Relaxed structures from a DFT study of Mg on Ga's site at the threading mixed (a+c) dislocation in GaN (P63mc)

They can include metastable forms and reference structures, such as a clean host or a free molecule. Learned potentials proposed many of the starting structures, and made any amorphous part.

The defect in the dipole's cell (Ga335MgN336, charge +1), relaxed in r2SCAN:
672
Lattice="19.2073 -19.3712 2.4399 18.9034 19.3712 -3.2153 0 0 10.3674" pbc="T T T"
N 21.713 9.215 -1.771
N 16.961 11.994 -1.84
N 23.342 11.995 -1.787
N 20.176 11.984 -1.742
N 15.489 14.847 -1.748
N 18.74 14.767 -1.629
N 21.931 14.762 -1.622
Ga 28.041 7.452 -1.513
Ga 13.682 10.164 -1.54
Ga 15.299 7.29 -1.371
Ga 26.451 10.163 -1.373
N 20.636 17.535 -1.413
N 17.459 17.571 -1.411
Ga 16.898 10.117 -1.258
Ga 15.351 12.949 -1.282
Ga 24.911 7.427 -1.204
Ga 23.301 10.159 -1.176
Ga 24.941 12.915 -1.18
Ga 26.616 4.722 -1.135
Ga 18.549 7.35 -1.134
Ga 21.757 7.389 -1.084
Ga 20.118 10.132 -1.138
Ga 18.582 12.897 -1.105
Ga 21.78 12.906 -1.077
Ga 17.167 15.698 -0.968
Ga 20.334 4.613 -0.915
Ga 23.506 4.651 -0.944
Ga 20.37 15.671 -0.918
Ga 28.59 2.097 -0.806
Ga 25.449 1.921 -0.709
Ga 19.09 18.451 -0.692
Ga 35.346 0.978 -0.612
Ga 32.215 1.265 -0.611
Ga 19.138 1.824 -0.63
Ga 22.295 1.868 -0.643
Ga 30.318 -0.492 -0.505
Ga 27.329 -0.783 -0.368
N 32.568 4.783 -0.381
Ga 24.205 -0.886 -0.347
N 7.082 4.641 -0.275
Ga 12.853 0.539 -0.127
Ga 34.173 3.787 -0.116
N 10.357 4.574 -0.105
N 8.864 7.396 -0.059
Ga 9.882 0.842 0.035
Ga 6.733 0.912 0.047
Ga 29.341 -3.43 0.12
Ga 3.571 0.92 0.061
N 10.53 10.208 0.106
N 12.122 7.32 0.231
N 31.366 -4.306 0.293
Ga 16.793 -3.798 0.308
Ga 5.445 3.697 0.269
Ga 8.654 3.666 0.337
N 29.554 4.801 0.258
N 13.724 4.401 0.419
N 27.98 7.473 0.427
N 13.735 10.159 0.436
Ga 7.211 6.471 0.456
Ga 11.928 3.576 0.565
Ga 10.428 6.414 0.648
N 15.333 7.274 0.602
N 26.408 10.185 0.571
N 12.206 -4.766 0.725
Ga 31.192 4.079 0.703
N 24.891 7.42 0.742
N 16.924 10.118 0.708
N 15.395 12.964 0.692
Ga 15.398 -6.587 0.826
Ga 31.301 -6.273 0.752
N 26.592 4.694 0.807
N 18.567 7.328 0.829
N 20.119 10.133 0.819
N 23.281 10.168 0.774
N 24.899 12.947 0.768
N 10.645 -7.434 0.882
N 17.127 4.5 0.93
Ga 29.607 6.609 0.876
N 21.76 7.375 0.87
Ga 12.085 9.201 0.881
N 18.585 12.916 0.855
N 21.757 12.928 0.876
N 33.485 -1.653 1.039
N 20.36 4.58 1.045
N 23.519 4.625 1.007
Ga 13.676 6.288 1.03
N 17.171 15.729 0.996
N 20.342 15.705 1.038
N 28.644 2.02 1.146
Ga 28.019 9.276 1.057
Ga 13.738 12.006 1.11
N 7.553 -7.386 1.236
Ga 13.852 -4.05 1.176
N 25.486 1.884 1.249
Ga 15.289 9.161 1.206
Ga 12.278 -6.583 1.33
N 9.229 -4.665 1.27
Ga 33.117 -3.529 1.297
N 35.362 1.028 1.347
N 32.241 1.347 1.327
N 16.007 1.636 1.35
N 19.164 1.779 1.329
N 22.327 1.835 1.314
Ga 26.5 6.538 1.308
Ga 24.879 9.251 1.341
N 19.052 18.494 1.262
N 30.296 -0.505 1.418
Ga 28.192 3.847 1.396
Ga 16.956 6.395 1.411
Ga 18.516 9.195 1.416
Ga 16.952 11.972 1.379
Ga 23.344 11.991 1.447
Ga 10.693 -9.239 1.495
N 6.165 -4.607 1.501
Ga 23.37 6.482 1.517
Ga 21.719 9.225 1.46
Ga 20.167 11.974 1.484
Ga 15.525 14.792 1.458
N 11.201 -1.988 1.568
N 21.074 -0.965 1.648
N 24.231 -0.921 1.607
N 27.349 -0.825 1.577
Ga 15.599 3.51 1.586
Ga 20.191 6.449 1.551
Ga 18.732 14.742 1.591
Ga 21.915 14.745 1.608
N 8.06 -1.851 1.689
N 14.758 -1.372 1.7
N 17.898 -1.058 1.714
Ga 18.809 3.651 1.742
Ga 25.131 3.74 1.672
Ga 9.164 -6.506 1.78
Ga 10.832 -3.826 1.85
N 4.9 -1.832 1.769
Ga 35.146 -0.856 1.771
N 12.832 0.567 1.802
Ga 21.994 3.699 1.762
N 34.143 3.869 1.818
Ga 17.445 17.537 1.815
Ga 20.611 17.513 1.814
N 23.016 -3.711 1.921
N 26.207 -3.669 1.938
Ga 32.112 -0.578 1.892
N 19.865 -3.751 2.007
N 29.386 -3.492 2.013
N 3.598 0.942 2.016
N 6.76 0.939 2.001
N 9.898 0.88 1.987
Ga 23.962 0.953 2.028
Ga 27.143 1.053 1.968
Ga 30.363 1.49 2.018
N 23.072 -14.724 2.127
N 24.814 -6.461 2.149
Ga 7.767 -3.709 2.138
Ga 17.668 0.83 2.098
Ga 20.802 0.91 2.067
Ga 33.856 2.015 2.134
N 19.903 -14.72 2.195
N 21.62 -6.489 2.175
N 16.766 -3.884 2.245
Ga 14.655 0.577 2.247
N 5.471 3.718 2.226
N 21.631 -11.98 2.268
N 24.83 -11.969 2.251
N 23.269 -9.227 2.252
N 26.489 -9.197 2.313
N 28.063 -6.4 2.298
Ga 4.635 -3.692 2.264
Ga 25.867 -1.787 2.341
Ga 29.028 -1.625 2.301
N 8.687 3.697 2.3
N 16.785 -14.654 2.386
N 18.475 -11.968 2.43
N 20.092 -9.248 2.352
N 18.471 -6.54 2.363
Ga 19.551 -1.885 2.427
Ga 22.707 -1.84 2.362
Ga 12.878 -1.399 2.405
Ga 9.703 -1.004 2.389
N 7.232 6.485 2.416
Ga 19.614 -18.451 2.539
Ga 16.392 -2.036 2.526
Ga 3.351 -0.923 2.501
Ga 6.52 -0.93 2.458
N 11.96 3.592 2.524
N 31.062 3.763 2.518
N 16.936 -9.257 2.613
Ga 24.649 -4.586 2.636
N 10.465 6.427 2.615
Ga 21.478 -15.683 2.73
N 15.335 -11.936 2.748
N 31.383 -6.316 2.747
Ga 21.482 -4.625 2.673
Ga 27.906 -4.496 2.723
Ga 11.562 1.697 2.716
Ga 2.048 1.847 2.743
Ga 8.383 1.818 2.731
Ga 5.213 1.851 2.719
Ga 18.341 -15.674 2.844
Ga 23.236 -7.373 2.829
N 15.339 -6.561 2.765
Ga 18.386 -4.686 2.847
N 29.545 6.541 2.815
Ga 20.064 -12.918 2.941
Ga 23.224 -12.907 2.853
Ga 21.697 -10.154 2.932
Ga 24.876 -10.124 2.906
Ga 20.088 -7.412 2.94
Ga 26.444 -7.325 2.881
Ga 7.098 4.614 2.946
Ga 32.674 4.684 2.866
N 12.121 9.192 2.853
Ga 28.086 -10.111 3.036
N 13.786 -9.239 3.006
N 13.724 -3.786 2.997
N 13.737 6.293 3.009
N 27.971 9.245 2.998
Ga 18.553 -10.163 3.113
Ga 29.685 -7.273 3.146
Ga 10.358 4.531 3.107
N 13.741 12.047 3.073
Ga 16.941 -12.884 3.177
N 12.203 -11.894 3.195
Ga 16.969 -7.442 3.227
Ga 8.848 7.377 3.158
N 15.317 9.162 3.177
N 12.215 -6.526 3.271
Ga 15.32 -4.725 3.32
N 33.193 -3.534 3.27
N 28.098 3.745 3.339
N 26.448 6.489 3.252
N 24.854 9.233 3.287
Ga 10.484 10.182 3.319
N 16.967 11.991 3.345
Ga 15.414 -10.144 3.442
N 10.637 -9.205 3.436
N 16.982 6.375 3.377
Ga 12.081 7.296 3.442
N 18.53 9.192 3.377
N 21.714 9.214 3.413
N 20.179 11.982 3.442
N 23.343 11.994 3.397
N 15.517 14.84 3.432
N 15.54 3.517 3.527
Ga 29.701 4.749 3.502
N 20.182 6.425 3.507
N 23.338 6.448 3.467
Ga 13.832 -12.801 3.591
Ga 31.637 -4.591 3.582
N 25.069 3.683 3.619
N 18.75 14.766 3.553
N 21.934 14.761 3.562
Ga 13.841 -7.448 3.665
N 9.107 -6.462 3.723
N 35.117 -0.818 3.726
N 18.768 3.618 3.7
N 21.946 3.655 3.716
Ga 13.766 4.419 3.655
Ga 28.042 7.451 3.67
Ga 13.688 10.149 3.661
N 10.741 -3.74 3.789
N 32.092 -0.58 3.83
Ga 15.302 7.285 3.816
Ga 26.451 10.163 3.811
N 20.639 17.535 3.771
N 17.464 17.571 3.774
Ga 12.266 -10.107 3.864
N 27.085 0.982 3.929
Ga 16.901 10.114 3.928
Ga 15.354 12.938 3.913
Ga 12.355 -4.732 3.969
N 17.617 0.788 4.048
N 20.748 0.86 4.021
N 23.902 0.898 3.984
N 30.294 1.353 3.956
Ga 26.617 4.719 4.049
Ga 24.912 7.426 3.98
Ga 20.12 10.131 4.047
Ga 23.302 10.158 4.008
Ga 24.941 12.915 4.004
Ga 10.709 -7.418 4.126
N 7.706 -3.659 4.085
N 33.845 2.09 4.082
Ga 17.087 4.553 4.144
Ga 18.551 7.348 4.05
Ga 21.758 7.388 4.1
Ga 18.586 12.895 4.081
Ga 21.781 12.906 4.107
N 4.588 -3.652 4.215
N 14.616 0.547 4.18
Ga 23.507 4.649 4.24
Ga 17.191 15.698 4.233
N 22.657 -1.892 4.316
N 25.823 -1.845 4.296
N 28.972 -1.761 4.26
Ga 33.479 -1.73 4.266
N 12.826 -1.329 4.34
N 9.65 -0.953 4.349
Ga 20.335 4.613 4.269
Ga 20.376 15.671 4.268
N 19.498 -1.94 4.382
N 6.467 -0.884 4.414
Ga 28.593 2.089 4.379
N 19.635 -18.422 4.495
Ga 7.577 -7.387 4.477
Ga 9.255 -4.693 4.513
N 16.387 -2.115 4.476
N 3.304 -0.882 4.455
Ga 22.297 1.867 4.541
Ga 25.452 1.916 4.475
Ga 19.095 18.453 4.494
N 21.432 -4.666 4.624
N 24.624 -4.623 4.594
Ga 35.344 0.975 4.569
Ga 32.209 1.257 4.573
Ga 15.987 1.714 4.572
Ga 19.139 1.823 4.554
N 21.496 -15.661 4.683
Ga 6.157 -4.624 4.737
N 27.902 -4.554 4.695
Ga 30.317 -0.52 4.677
N 11.502 1.781 4.675
N 2.001 1.888 4.697
N 5.171 1.89 4.673
N 8.348 1.864 4.688
N 18.344 -15.642 4.793
N 23.233 -12.892 4.807
N 23.214 -7.389 4.783
N 26.444 -7.346 4.844
N 18.307 -4.743 4.792
Ga 11.151 -2.071 4.799
Ga 24.21 -0.888 4.837
Ga 27.349 -0.808 4.808
N 32.568 4.783 4.802
N 20.055 -12.902 4.891
N 21.681 -10.152 4.883
N 24.879 -10.124 4.863
N 20.041 -7.431 4.887
Ga 8.027 -1.883 4.916
Ga 14.738 -1.283 4.938
Ga 17.882 -0.995 4.936
Ga 21.052 -0.926 4.874
N 7.081 4.638 4.908
N 28.107 -10.119 5.002
Ga 4.871 -1.854 4.998
N 16.909 -12.861 5.118
N 18.516 -10.162 5.058
N 29.715 -7.305 5.113
Ga 22.998 -3.679 5.148
Ga 12.854 0.539 5.056
Ga 34.172 3.784 5.067
N 10.357 4.572 5.079
N 8.859 7.388 5.125
N 16.897 -7.471 5.17
Ga 19.856 -3.711 5.24
Ga 26.196 -3.636 5.156
Ga 9.882 0.841 5.219
Ga 3.571 0.919 5.245
Ga 6.733 0.912 5.23
Ga 18.099 -17.506 5.255
N 15.199 -4.809 5.259
N 10.512 10.183 5.291
Ga 19.955 -14.755 5.43
Ga 23.106 -14.751 5.356
N 15.356 -10.16 5.384
Ga 21.62 -6.464 5.407
Ga 24.797 -6.434 5.376
N 31.314 -4.432 5.43
Ga 29.451 -3.553 5.366
N 29.553 4.801 5.441
N 12.121 7.315 5.416
N 13.762 -12.843 5.531
Ga 21.661 -11.991 5.501
Ga 24.838 -11.978 5.477
Ga 23.274 -9.217 5.482
Ga 26.472 -9.193 5.535
Ga 28.022 -6.385 5.515
Ga 16.794 -3.798 5.491
Ga 5.444 3.695 5.452
Ga 8.654 3.665 5.521
Ga 16.86 -14.706 5.628
Ga 20.119 -9.24 5.589
N 13.764 -7.477 5.605
Ga 18.495 -6.512 5.603
N 13.726 4.4 5.604
Ga 7.208 6.467 5.64
N 27.98 7.473 5.611
N 13.731 10.163 5.629
Ga 18.527 -11.987 5.669
Ga 11.928 3.576 5.749
N 12.203 -10.135 5.804
Ga 10.427 6.412 5.831
N 15.333 7.276 5.788
N 26.407 10.185 5.755
Ga 16.985 -9.268 5.855
N 12.206 -4.766 5.908
Ga 31.191 4.082 5.887
N 24.891 7.421 5.925
N 16.921 10.121 5.893
N 15.374 12.968 5.875
Ga 15.402 -11.973 5.99
Ga 15.398 -6.587 6.01
Ga 31.277 -6.363 5.986
N 26.592 4.694 5.991
N 18.567 7.329 6.013
N 20.118 10.134 6.003
N 23.28 10.168 5.958
N 18.578 12.915 6.04
N 24.898 12.947 5.952
N 10.645 -7.434 6.066
N 17.127 4.501 6.114
Ga 29.606 6.609 6.06
N 21.76 7.376 6.054
Ga 12.082 9.201 6.061
N 21.754 12.928 6.06
Ga 13.845 -9.27 6.25
N 33.496 -1.651 6.228
N 20.36 4.581 6.229
N 23.519 4.626 6.191
Ga 13.676 6.289 6.214
Ga 28.018 9.276 6.241
N 17.156 15.725 6.188
N 20.337 15.704 6.223
N 28.643 2.018 6.331
Ga 13.673 12.058 6.273
Ga 12.274 -11.931 6.438
N 7.554 -7.386 6.42
Ga 13.852 -4.05 6.36
N 25.484 1.884 6.432
Ga 15.28 9.17 6.388
N 19.051 18.494 6.447
Ga 12.278 -6.583 6.514
N 9.229 -4.665 6.453
N 35.364 1.034 6.527
N 32.239 1.341 6.511
N 16.006 1.636 6.534
N 19.164 1.779 6.513
N 22.326 1.835 6.498
Ga 26.5 6.538 6.492
Ga 24.879 9.251 6.524
Ga 33.233 -3.517 6.578
N 30.29 -0.522 6.602
Ga 28.192 3.846 6.579
Ga 16.955 6.397 6.595
Ga 18.513 9.198 6.599
Ga 21.718 9.225 6.644
Ga 16.933 11.981 6.559
Ga 23.342 11.992 6.631
Ga 15.462 14.803 6.648
Ga 10.693 -9.24 6.679
N 6.166 -4.608 6.685
Ga 20.19 6.45 6.734
Ga 23.369 6.482 6.7
Ga 20.162 11.975 6.668
N 11.201 -1.987 6.752
N 21.072 -0.964 6.831
N 24.227 -0.92 6.791
N 27.342 -0.827 6.756
Ga 15.596 3.512 6.768
Ga 18.72 14.742 6.777
Ga 21.912 14.745 6.792
N 8.061 -1.85 6.873
N 14.758 -1.372 6.883
N 17.897 -1.058 6.898
Ga 18.808 3.652 6.925
Ga 21.993 3.7 6.946
Ga 25.13 3.741 6.855
Ga 9.165 -6.506 6.964
Ga 10.832 -3.826 7.034
N 4.902 -1.832 6.953
Ga 35.161 -0.844 6.964
N 12.832 0.568 6.986
N 34.142 3.869 7.001
Ga 17.44 17.535 6.996
Ga 20.61 17.512 6.998
N 23.011 -3.711 7.104
N 26.191 -3.668 7.115
Ga 32.108 -0.577 7.082
Ga 27.14 1.051 7.146
N 18.05 -17.457 7.208
N 19.863 -3.75 7.19
N 3.598 0.943 7.2
N 6.76 0.939 7.185
N 9.898 0.881 7.171
Ga 23.96 0.954 7.211
Ga 30.359 1.483 7.198
N 23.071 -14.725 7.311
N 24.809 -6.462 7.334
Ga 7.767 -3.709 7.322
N 29.382 -3.5 7.282
Ga 17.667 0.831 7.282
Ga 20.801 0.911 7.251
Ga 33.855 2.015 7.318
N 19.902 -14.721 7.379
N 24.828 -11.971 7.435
N 23.267 -9.228 7.436
N 21.618 -6.489 7.359
N 16.765 -3.883 7.429
Ga 4.637 -3.692 7.448
Ga 14.655 0.577 7.43
N 5.472 3.72 7.41
N 21.63 -11.981 7.452
N 20.091 -9.248 7.536
N 26.484 -9.202 7.497
N 18.47 -6.54 7.547
N 28.051 -6.403 7.479
Ga 22.704 -1.84 7.545
Ga 25.859 -1.787 7.521
Ga 28.999 -1.635 7.477
N 8.687 3.698 7.484
N 16.784 -14.656 7.57
N 18.474 -11.969 7.613
Ga 19.55 -1.885 7.611
Ga 12.878 -1.399 7.588
Ga 9.703 -1.003 7.573
Ga 6.521 -0.93 7.642
N 7.234 6.489 7.601
Ga 19.613 -18.45 7.723
Ga 16.392 -2.036 7.709
Ga 3.353 -0.923 7.685
N 11.96 3.594 7.708
N 31.064 3.767 7.702
N 16.935 -9.257 7.797
Ga 24.64 -4.587 7.816
N 10.465 6.43 7.798
Ga 21.478 -15.683 7.914
N 15.334 -11.936 7.932
N 15.338 -6.561 7.948
N 31.328 -6.376 7.92
Ga 21.479 -4.625 7.856
Ga 27.862 -4.492 7.897
Ga 11.562 1.698 7.9
Ga 2.05 1.848 7.927
Ga 8.384 1.819 7.914
Ga 5.214 1.852 7.903
Ga 18.34 -15.675 8.027
Ga 23.223 -12.908 8.037
Ga 23.234 -7.374 8.013
Ga 18.384 -4.686 8.031
Ga 32.675 4.686 8.05
N 29.545 6.543 7.998
N 12.118 9.199 8.036
Ga 20.063 -12.919 8.125
Ga 21.696 -10.155 8.116
Ga 24.873 -10.126 8.089
Ga 20.087 -7.413 8.124
Ga 26.44 -7.327 8.064
Ga 7.099 4.616 8.13
Ga 28.078 -10.121 8.222
N 13.786 -9.24 8.19
N 13.724 -3.786 8.18
N 13.735 6.296 8.192
N 27.971 9.246 8.181
Ga 18.552 -10.164 8.297
Ga 29.685 -7.294 8.329
Ga 10.358 4.534 8.291
Ga 8.851 7.383 8.342
N 13.726 12.071 8.259
Ga 16.94 -12.885 8.36
N 12.203 -11.894 8.378
Ga 16.969 -7.443 8.411
Mg 31.183 -4.337 8.371
N 26.447 6.491 8.436
N 15.312 9.17 8.36
N 12.214 -6.526 8.454
Ga 15.319 -4.726 8.504
N 33.152 -3.506 8.519
N 28.098 3.75 8.521
N 24.853 9.234 8.471
Ga 10.492 10.202 8.502
Ga 15.414 -10.144 8.626
N 10.637 -9.205 8.62
N 16.98 6.377 8.56
Ga 12.08 7.301 8.624
N 18.528 9.194 8.561
N 15.538 3.518 8.709
Ga 29.702 4.751 8.686
N 20.18 6.426 8.691
N 23.337 6.449 8.651
Ga 13.832 -12.802 8.774
Ga 13.841 -7.448 8.849
N 25.067 3.686 8.802
Ga 13.764 4.421 8.837
N 9.107 -6.462 8.907
N 35.121 -0.804 8.911
N 18.766 3.62 8.884
N 21.945 3.656 8.9
Ga 12.266 -10.107 9.048
N 10.74 -3.74 8.973
N 32.092 -0.565 9.015
N 27.081 0.991 9.109
N 30.293 1.368 9.137
Ga 12.355 -4.732 9.153
N 17.616 0.788 9.232
N 20.747 0.861 9.204
N 23.9 0.9 9.167
Ga 10.709 -7.418 9.31
N 7.705 -3.659 9.269
N 33.85 2.096 9.266
Ga 17.085 4.555 9.326
N 4.587 -3.652 9.399
N 28.957 -1.711 9.443
Ga 33.478 -1.732 9.438
N 14.616 0.548 9.364
N 22.654 -1.891 9.5
N 25.819 -1.84 9.479
N 12.825 -1.329 9.524
N 9.65 -0.953 9.533
N 19.497 -1.939 9.565
N 3.303 -0.882 9.639
N 6.467 -0.884 9.598
N 19.636 -18.42 9.679
Ga 7.577 -7.386 9.661
Ga 9.255 -4.693 9.696
N 16.387 -2.115 9.659
N 21.429 -4.666 9.807
N 24.617 -4.622 9.777
Ga 15.986 1.715 9.755
N 21.496 -15.66 9.867
Ga 6.155 -4.624 9.921
N 27.875 -4.548 9.866
N 11.501 1.782 9.859
N 2.002 1.889 9.88
N 5.172 1.891 9.857
N 8.348 1.865 9.871
N 18.345 -15.641 9.976
N 23.233 -12.891 9.991
N 24.881 -10.121 10.048
N 23.214 -7.389 9.967
N 26.448 -7.34 10.03
N 18.306 -4.743 9.975
Ga 11.151 -2.071 9.983
N 20.056 -12.901 10.074
N 21.682 -10.152 10.067
N 20.041 -7.431 10.071
Ga 8.026 -1.883 10.099
Ga 14.738 -1.282 10.122
Ga 17.881 -0.994 10.12
Ga 21.05 -0.925 10.058
N 18.516 -10.162 10.241
N 28.111 -10.11 10.19
Ga 4.87 -1.854 10.182
N 16.909 -12.861 10.301
N 29.726 -7.272 10.315
Ga 22.993 -3.678 10.333
Ga 26.177 -3.63 10.347
Ga 18.101 -17.502 10.44
N 16.897 -7.47 10.354
N 15.199 -4.809 10.443
Ga 19.855 -3.711 10.424
Ga 23.107 -14.75 10.54
Ga 19.955 -14.754 10.614
N 15.356 -10.159 10.567
Ga 21.62 -6.464 10.591
Ga 24.797 -6.433 10.559
N 13.763 -12.842 10.714
Ga 21.661 -11.991 10.685
Ga 24.839 -11.976 10.661
Ga 23.275 -9.216 10.666
Ga 26.474 -9.188 10.719
Ga 28.024 -6.371 10.698
Ga 16.86 -14.706 10.811
Ga 20.119 -9.24 10.773
N 13.764 -7.477 10.789
Ga 18.495 -6.512 10.787
Ga 18.527 -11.987 10.853
N 12.203 -10.134 10.988
Ga 16.985 -9.268 11.038
Ga 15.402 -11.972 11.174
Ga 13.845 -9.27 11.433
Ga 12.274 -11.931 11.621
N 18.053 -17.453 12.393
